Relaxed crystal structures

Co5Ga4Ge (P4/mmm), relaxed in r2SCAN:
{"group": "P4/mmm", "cell": {"a": 2.876, "c": 14.172}, "sites": [["Co", "1a", 0, 0, 0], ["Co", "2g", 0, 0, 0.1983], ["Co", "2g", 0, 0, 0.4014], ["Ga", "2h", 0.5, 0.5, 0.0991], ["Ga", "2h", 0.5, 0.5, 0.2974], ["Ge", "1d", 0.5, 0.5, 0.5]]}
